Relaxed structures: amorphous Al63Y16Si14Hf7 oxide

A learned potential made each cell by melting and quenching, and DFT then relaxed it at 0 K.

A cell of the glass, with its volume free (Al24Hf3O61Si5Y6), relaxed in r2SCAN+rVV10:
99
Lattice="10.5694 0 0 0 10.5694 0 0 0 10.5694" pbc="T T T"
Al 1.656 3.941 0.024
O 6.713 0.795 0.122
Al 4.479 4.013 0.121
O 6.826 7.135 0.207
O 3.196 10.49 0.189
Y 10.532 0.74 0.345
O 4.274 2.231 0.297
Si 3.617 8.856 0.293
O 1.719 2.174 0.45
O 8.998 2.392 0.459
O 3.055 5.101 0.525
Al 6.705 5.445 0.574
Al 5.039 0.507 0.666
O 5.16 9.192 0.729
O 8.412 5.041 0.923
Al 9.852 8.032 0.909
O 0.398 9.347 0.954
Al 7.843 1.482 1.391
O 2.829 7.925 1.38
Al 2.109 6.256 1.546
O 0.954 4.585 1.616
O 5.516 4.579 1.594
Al 6.61 8.367 1.587
Al 2.916 1.543 1.657
O 0.379 6.964 1.877
O 9.114 0.472 2.046
O 8.462 8.206 1.983
O 4.437 0.821 2.278
O 6.986 2.349 2.635
O 6.792 9.907 2.564
O 1.739 0.523 2.677
O 5.894 7.29 2.752
Y 1.321 8.99 2.879
Al 6.236 3.875 3.028
Y 9.563 5.492 2.954
O 2.727 2.748 3.147
Al 8.513 9.811 3.144
Al 1.782 4.198 3.156
O 2.598 5.818 3.223
O 7.266 5.237 3.641
Y 5.808 0.74 3.886
O 0.248 3.881 3.997
O 9.957 9.081 3.985
Si 6.418 6.615 4.089
Al 2.305 1.326 4.158
O 5.22 3.393 4.336
O 3.023 8.46 4.355
O 7.937 0.111 4.746
Al 3.333 6.676 4.663
O 3.606 0.325 4.753
O 5.063 6.352 4.987
O 9.921 6.248 5.065
O 7.356 7.505 5.097
O 1.121 1.556 5.445
Al 0.088 3.016 5.488
O 2.323 5.679 5.711
Hf 9.32 8.131 5.653
Si 3.524 9.476 5.65
Si 5.193 3.217 5.933
O 5.653 1.63 5.994
Al 8.559 0.76 6.232
O 5.241 9.716 6.153
Al 0.671 6.008 6.346
O 9.3 2.354 6.409
O 0.594 7.834 6.491
O 3.703 3.242 6.552
O 3.606 8.023 6.582
O 9.872 10.23 6.689
O 6.316 3.98 6.757
O 0.414 4.22 6.78
O 2.409 10.1 6.776
Al 0.863 0.432 6.979
Si 5.672 0.443 7.083
Y 5.777 7.475 7.063
O 7.267 0.521 7.5
O 8.599 8.253 7.521
Hf 3.013 4.889 7.567
O 4.547 5.893 7.877
Hf 2.101 8.172 7.947
Al 10.156 3.216 8.034
O 1.535 6.224 8.111
O 0.762 1.761 8.19
O 7.246 6.224 8.204
Al 6.927 4.531 8.261
O 4.848 0.668 8.416
Al 9.744 9.197 8.508
O 8.499 3.755 8.665
O 0.881 9.648 8.653
O 6.585 8.922 8.878
Y 2.931 1.504 9.048
O 2.936 3.67 9.205
Al 7.72 7.562 9.211
Al 7.272 10.495 9.237
O 3.421 8.215 9.42
O 8.995 10.487 9.458
O 0.178 4.016 9.62
O 6.01 4.411 9.795
O 9.396 7.829 9.804
Al 9.136 3.942 10.337

A cell of the glass, with its volume free (Al24Hf2O61Si6Y6), relaxed in r2SCAN+rVV10:
99
Lattice="10.5293 0 0 0 10.5293 0 0 0 10.5293" pbc="T T T"
O 2.76 5.162 0.098
Y 6.005 0.327 0.23
Al 1.433 6.451 0.231
Al 1.769 3.758 0.448
O 0.308 4.745 0.375
O 6.089 5.003 0.624
O 8.856 2.577 0.749
Al 7.241 3.397 0.709
Si 7.434 5.969 0.755
Al 3.734 8.605 0.985
Si 0.895 10.093 1.044
O 4.392 6.863 1.224
O 7.339 7.52 1.174
O 2.397 9.785 1.404
O 8.252 4.871 1.627
O 10.359 8.926 1.647
O 7.662 9.934 1.597
O 0.365 0.979 1.696
O 6.445 2.154 1.792
O 5.107 9.422 1.804
O 1.043 6.595 1.981
O 1.941 3.37 2.222
Y 8.611 1.203 2.426
Al 6.565 8.708 2.455
Al 4.835 6.059 2.745
Si 0.289 7.795 2.74
O 4.7 4.215 2.813
Al 1.173 1.923 3.003
Y 10.144 4.687 2.978
Al 5.829 2.918 3.289
O 6.177 7.015 3.335
O 9.547 7.07 3.416
Al 2.982 4.344 3.589
O 10.181 2.466 3.732
O 7.387 3.545 3.811
O 3.428 6.1 3.768
O 1.182 8.544 3.815
O 2.103 0.895 3.963
O 6.527 9.336 4.203
O 8.203 0.864 4.426
O 1.388 4.736 4.466
O 5.56 1.75 4.583
Al 1.605 9.992 4.725
O 3.419 3.259 4.936
Al 6.456 7.689 4.934
O 9.032 5.139 4.978
Al 6.619 0.331 5.163
Si 7.656 4.263 5.22
Al 9.216 6.895 5.165
Y 2.139 6.841 5.381
O 2.863 9.094 5.509
O 6.424 5.146 5.719
Hf 9.489 1.456 5.834
Al 4.353 2.033 5.938
O 7.863 7.606 5.867
O 4.982 7.689 5.866
O 0.345 10.408 5.891
O 0.116 7.25 6.026
Al 2.036 3.681 6.061
O 4.97 0.049 6.168
Si 4.266 9.124 6.247
O 0.376 3.086 6.413
O 8.303 3.221 6.353
O 7.664 0.422 6.657
O 2.731 5.223 6.77
O 2.864 2.279 7.06
O 5.415 2.862 7.194
Al 9.677 4.023 7.21
Y 4.859 5.327 7.189
Al 0.488 9.988 7.704
O 9.899 5.641 7.792
Al 10.448 7.355 7.84
O 4.018 8.709 7.782
O 9.898 0.943 7.872
O 1.384 8.354 7.856
O 9.447 8.914 8.102
Al 8.124 10.168 8.109
O 2.081 0.048 8.431
Al 2.677 1.644 8.684
Si 5.299 2.811 8.823
O 9.506 3.516 8.907
Al 5.326 8.355 8.934
Al 2.672 8.96 8.947
O 6.854 9.138 8.948
O 5.125 6.652 9.026
O 4.591 4.229 9.135
O 4.337 1.589 9.359
Al 9.717 5.259 9.572
O 8.266 0.404 9.743
O 6.629 2.641 9.721
O 0.011 6.974 9.746
Hf 9.89 1.725 9.786
O 8.148 6.034 9.84
O 1.544 2.393 9.871
O 4.344 9.381 9.996
O 0.226 10.204 10.104
O 2.46 7.835 10.316
Al 4.51 5.615 10.358
Y 8.826 8.673 10.403

A cell of the glass, with its volume free (Al24Hf3O61Si5Y6), relaxed in r2SCAN+rVV10:
99
Lattice="10.5298 0 0 0 10.5298 0 0 0 10.5298" pbc="T T T"
Al 8.673 3.312 0.118
Al 9.495 6.36 0.347
O 3.188 9.881 0.407
O 10.364 3.048 0.494
Al 4.559 0.516 0.687
O 3.65 2.008 0.69
O 0.888 0.548 0.872
O 0.522 5.678 0.923
Si 5.551 5.795 0.86
Y 7.142 9.197 0.918
Si 10.259 9.947 0.886
O 6.669 4.685 1.296
O 8.636 7.444 1.329
Al 3.439 3.637 1.45
O 4.165 5.291 1.526
O 0.677 8.748 1.466
O 5.766 7.251 1.707
O 8.054 2.759 1.75
Al 2.079 9.895 1.876
O 9.043 10.486 1.892
Al 0.231 4.02 1.957
O 5.46 10.327 2.008
Y 2.473 6.782 2.083
O 1.94 4.008 2.471
Si 7.549 4.278 2.624
O 9.161 4.792 2.59
Al 9.163 1.657 2.656
O 3.039 8.686 2.789
O 2.365 0.632 3.106
O 0.089 2.511 3.092
O 4.07 3.027 3.091
O 7.428 8.568 3.15
Si 6.348 7.333 3.268
Y 9.347 6.941 3.401
O 7.074 5.893 3.475
O 0.962 6.584 3.595
Hf 2.084 2.432 3.876
Al 8.497 9.75 3.945
O 6.935 3.533 3.956
Y 4.257 10.222 3.97
O 8.54 0.963 4.105
O 10.012 8.954 4.227
Al 5.253 2.774 4.356
O 5.343 7.774 4.434
O 5.924 1.159 4.675
O 3.134 6.039 4.984
Si 1.531 6.357 5.105
O 3.632 1.737 5.184
O 8.399 6.795 5.389
O 7.738 9.521 5.538
O 0.686 5.128 5.635
O 1.281 2.617 5.81
O 5.03 3.931 5.766
Al 0.198 8.924 5.813
Hf 7.476 0.971 5.892
Y 7.375 4.838 5.93
O 1.352 7.662 6.024
O 3.767 9.299 5.991
Al 4.867 7.947 6.127
Al 3.923 5.202 6.281
O 1.181 10.29 6.253
Al 7.979 8.037 6.559
O 9.403 1.194 6.788
Al 0.665 1.335 6.851
O 7.356 2.774 6.87
Hf 3.672 2.475 7.041
Al 0.845 4.13 7.06
O 4.906 6.402 7.082
O 2.771 4.246 7.232
O 9.295 4.326 7.177
O 6.261 8.355 7.186
O 9.556 8.682 7.174
Al 2.622 9.811 7.303
O 6.511 0.378 7.615
Al 8.985 2.652 7.747
O 7.733 6.37 7.792
O 2.477 1.067 7.908
O 0.336 2.592 8.179
O 4.997 2.602 8.426
Al 9.351 5.644 8.413
O 0.671 5.265 8.489
Al 6.178 6.906 8.516
O 3.998 9.184 8.487
O 1.47 9.091 8.645
Al 5.757 9.611 8.557
Al 6.427 1.725 8.779
Al 10.267 8.706 8.773
O 8.044 2.347 9.315
O 9.838 7.139 9.346
O 6.467 8.357 9.593
Al 2.833 8.653 9.72
O 5.553 5.918 9.813
Al 1.63 5.523 9.938
O 5.844 0.41 9.964
Y 1.643 2.097 10.01
O 8.749 4.969 10.019
O 9.504 9.73 10.002
O 2.55 7.027 10.286
O 2.484 4.073 10.397

A cell of the glass, with its volume free (Al24Hf3O61Si5Y6), relaxed in r2SCAN+rVV10:
99
Lattice="10.6471 0 0 0 10.6471 0 0 0 10.6471" pbc="T T T"
Al 4.61 1.17 0.208
O 1.079 5.929 0.196
Si 10.028 2.624 0.458
O 6.172 7.15 0.459
Si 4.791 6.231 0.649
O 10.456 1.091 0.833
O 3.86 2.44 1.105
O 9.133 7.564 1.191
O 4.795 10.422 1.246
O 5.211 4.822 1.277
O 3.674 6.918 1.649
Al 8.277 10.04 1.633
O 9.594 3.547 1.673
Hf 3.148 9.017 1.662
Al 1.909 6.083 1.78
O 2.416 4.39 1.913
O 1.455 7.854 1.97
Al 7.588 7.228 2.08
O 1.837 10.44 2.092
Si 0.394 0.451 2.191
O 7.535 5.48 2.268
O 7.03 8.923 2.263
O 7.374 0.71 2.359
O 9.864 9.896 2.57
Al 3.401 3.121 2.68
Al 5.774 10.208 2.741
Al 8.533 4.161 2.857
Al 5.954 4.724 2.902
Hf 10.37 7.805 2.947
O 0.607 5.865 3.17
O 0.304 1.576 3.297
O 4.486 9.046 3.318
O 7.038 3.311 3.354
O 4.398 4.143 3.718
O 8.564 7.391 3.696
Al 7.163 1.632 3.861
O 3.137 1.813 3.928
O 5.617 0.809 4.123
O 5.765 6.113 4.097
O 9.411 4.358 4.36
Si 0.297 4.803 4.392
Al 1.475 1.891 4.551
O 1.335 3.649 4.719
Al 4.186 5.595 4.729
O 3.062 7.076 4.68
O 0.42 8.4 4.732
Al 4.102 8.613 4.966
O 8.39 1.401 5.1
Al 4.241 1.155 5.332
Y 9.552 10.081 5.251
Y 7.19 7.203 5.406
Al 1.528 7.311 5.549
O 0.838 0.608 5.593
O 0.474 5.848 5.703
O 7.554 9.307 5.672
O 3.877 10.137 5.775
O 5.195 7.866 6.14
O 3.843 5.055 6.359
O 2.834 2.029 6.514
O 8.311 5.914 6.721
O 5.457 1.46 6.78
Y 8.79 2.27 7.026
Al 1.551 0.882 7.149
Al 10.004 5.746 7.071
O 2.037 7.795 7.126
Y 6.054 9.912 7.124
Al 3.195 3.651 7.214
O 9.964 9.52 7.322
O 9.748 4.198 7.835
O 0.252 1.837 7.851
O 7.097 3.448 7.889
Y 4.044 6.851 7.868
Al 0.68 8.626 8.06
O 8.012 0.549 8.195
Al 5.655 2.466 8.229
O 1.889 4.26 8.199
Al 7.576 5.115 8.151
O 10.616 6.884 8.19
O 1.862 10.101 8.174
O 6.143 6.177 8.325
O 4.437 9.055 8.457
Al 0.457 3.39 8.577
O 4.261 3.397 8.598
O 7.462 8.616 8.662
Al 8.907 9.638 8.844
Si 3.21 9.879 9.134
O 3.565 0.746 9.528
Al 6.973 7.192 9.502
O 8.354 6.003 9.576
O 10.383 8.817 9.67
O 6.035 1.613 9.823
Al 7.725 1.169 9.855
O 3.944 5.99 9.932
O 8.823 2.486 10.029
Hf 10.15 6.873 10.18
O 0.663 3.231 10.3
Y 2.865 4.019 10.365
O 2.764 8.944 10.366
O 8.297 10.319 10.561

A cell of the glass, with its volume free (Al24Hf2O61Si6Y6), relaxed in r2SCAN+rVV10:
99
Lattice="10.5101 0 0 0 10.5101 0 0 0 10.5101" pbc="T T T"
Al 6.421 4.255 0
Al 9.328 9.782 0.031
Si 3.507 4.979 0.128
O 3.894 6.558 0.158
O 1.268 7.429 0.324
O 7.642 9.637 0.287
O 6.657 2.442 0.363
O 8.874 6.981 0.611
O 5.342 10.361 0.678
O 0.084 3.948 1.144
Al 7.284 6.568 1.272
O 6.138 7.861 1.345
Y 3.963 8.523 1.335
Al 10.377 7.511 1.397
O 10.229 9.298 1.413
Al 5.905 1.319 1.476
O 3.339 4.374 1.577
Y 1.02 0.605 1.723
O 6.467 4.954 1.694
Al 6.72 9.399 2.053
O 2.45 9.737 2.433
O 7.167 0.676 2.565
O 4.763 2.017 2.578
Al 3.412 3.097 2.696
Al 0.575 3.946 2.761
O 1.771 2.485 2.948
O 0.004 6.688 2.885
O 7.572 6.53 3.222
O 3.231 7.263 3.229
O 5.323 9.323 3.207
O 8.104 9.029 3.394
Al 6.366 5.255 3.49
O 10.144 0.485 3.561
Al 8.416 0.304 3.822
O 1.651 4.959 3.776
Al 2.554 8.756 3.858
O 10.001 3.526 4.068
Al 3.365 5.736 4.235
O 3.814 3.821 4.262
O 6.978 3.858 4.296
Si 8.008 7.666 4.338
Y 5.667 2.077 4.656
O 5.169 5.938 4.668
Hf 0.535 6.505 4.728
O 1.021 8.599 4.736
Al 8.525 3.255 4.881
Al 5.304 9.193 4.942
O 3.496 9.863 4.909
O 7.945 1.598 4.998
Al 0.178 10.134 5.005
Y 1.767 3.127 5.25
O 9.18 7.063 5.271
O 6.742 7.99 5.312
O 1.43 0.734 5.622
O 2.444 6.442 5.632
O 6.042 0.102 5.708
O 9.141 9.944 5.794
O 3.738 1.683 6.043
Si 2.91 0.248 6.113
O 0.566 4.673 6.27
Al 5.577 6.773 6.265
O 4.644 8.277 6.327
O 8.499 3.839 6.58
O 5.608 3.142 6.918
Hf 7.597 10.434 6.947
O 2.976 3.819 7.073
O 6.833 5.969 7.223
Al 6.934 4.252 7.339
Si 4.084 2.705 7.387
Al 9.89 4.393 7.522
O 3.126 10.119 7.574
Y 2.074 5.743 7.688
O 4.31 6.463 7.843
Al 3.771 8.404 7.842
O 8.675 1.41 8.093
O 0.911 0.92 8.173
O 7.408 8.931 8.212
O 10.148 5.892 8.321
O 2.098 7.894 8.36
O 6.37 0.678 8.631
O 3.788 1.87 8.698
Si 10.138 1.555 8.835
O 10.395 3.211 8.849
Y 8.51 7.11 8.852
O 7.357 3.737 8.974
Al 2.415 0.839 9.158
Al 7.301 1.987 9.268
O 4.943 8.499 9.263
O 10.186 8.848 9.252
Al 5.152 6.643 9.398
Si 1.271 8.505 9.634
Al 6.242 9.709 9.646
O 2.171 4.707 9.747
O 4.801 4.417 9.818
O 6.756 6.106 9.983
O 2.137 9.831 10.124
O 9.738 0.992 10.324
Al 1.017 3.503 10.307
O 1.801 1.937 10.507

A cell of the glass, with its volume free (Al24Hf3O61Si5Y6), relaxed in r2SCAN+rVV10:
99
Lattice="10.4901 0 0 0 10.4901 0 0 0 10.4901" pbc="T T T"
O 3.763 6.245 0.127
O 0.577 6.393 0.322
O 9.548 9.785 0.367
O 10.012 1.805 0.458
O 6.198 5.072 0.521
O 6.124 8.162 0.805
O 8.395 6.928 0.899
Si 0.042 3.298 0.972
Al 4.428 7.711 1.031
O 1.582 3.993 1.101
O 9.352 4.472 1.197
O 4.235 3.955 1.457
Al 9.851 6.2 1.574
O 3.248 9.001 1.569
Al 10.006 0.379 1.688
O 5.048 1.439 1.669
Al 6.886 7.056 1.963
O 7.257 0.234 2.237
O 1.306 0.299 2.348
Al 5.866 4.35 2.259
O 7.031 2.986 2.413
Al 2.792 4.043 2.402
Si 6.322 1.495 2.645
O 10.465 2.708 2.614
O 4.921 6.943 2.603
O 7.085 5.576 3.061
Al 2.408 9.514 3.052
O 2.375 5.52 3.241
O 10.166 6.041 3.245
Al 1.196 1.723 3.419
O 2.628 2.666 3.445
O 7.5 8.007 3.411
O 9.518 10.475 3.392
Al 7.926 9.724 3.468
Y 8.861 4.096 3.555
O 4.824 4.291 3.837
O 1.714 8.196 3.979
O 5.847 1.448 4.17
Hf 4.116 6.062 4.256
Al 1.049 5.877 4.45
O 3.277 10.38 4.372
Al 7.227 6.652 4.62
Y 4.194 2.329 4.951
O 0.349 4.271 4.983
O 7.498 10.191 5.121
O 0.838 1.667 5.168
O 8.526 2.763 5.182
O 8.311 5.559 5.534
O 5.691 6.34 5.53
Al 1.12 8.435 5.624
O 2.753 5.776 5.725
Y 9.35 0.696 5.809
O 0.379 6.832 5.851
Si 3.638 9.941 5.929
Si 0.742 3.104 5.992
O 5.115 9.192 5.974
O 7.448 7.883 6.095
O 10.126 9.195 6.194
Si 6.701 9.367 6.257
O 2.524 8.956 6.547
O 3.731 0.874 6.719
O 4.41 3.595 6.841
Hf 8.386 3.882 6.842
O 2.008 3.483 6.87
Hf 9.239 7.212 6.967
O 6.846 2.138 7.143
O 10.114 2.719 7.143
Al 3.191 4.881 7.204
Al 6.097 6.378 7.31
O 7.066 9.929 7.704
O 6.691 4.734 7.77
Al 5.745 3.267 7.852
O 9.354 5.449 7.923
O 4.42 6.176 7.864
O 9.174 0.608 8.408
Y 2.854 2.022 8.415
Al 7.485 1.148 8.475
O 7.209 7.105 8.523
O 1.837 6.515 8.708
O 9.816 8.271 8.703
O 0.989 1.09 8.872
O 8.32 2.974 8.949
Al 10.021 2.242 9.001
Al 3.509 7.051 9.035
O 3.026 4.289 9.145
Al 10.447 10.113 9.284
O 5.145 2.941 9.484
Al 0.709 7.59 9.548
O 0.277 3.757 9.699
O 4.065 8.538 9.676
Y 8.036 5.157 9.781
O 1.427 9.16 9.839
O 6.64 0.604 9.896
Y 7.565 8.907 9.892
O 3.627 0.752 10.002
Al 1.56 5.006 9.968
Al 4.527 4.582 10.353
Al 2.993 9.697 10.416
Al 5.205 1.386 10.471
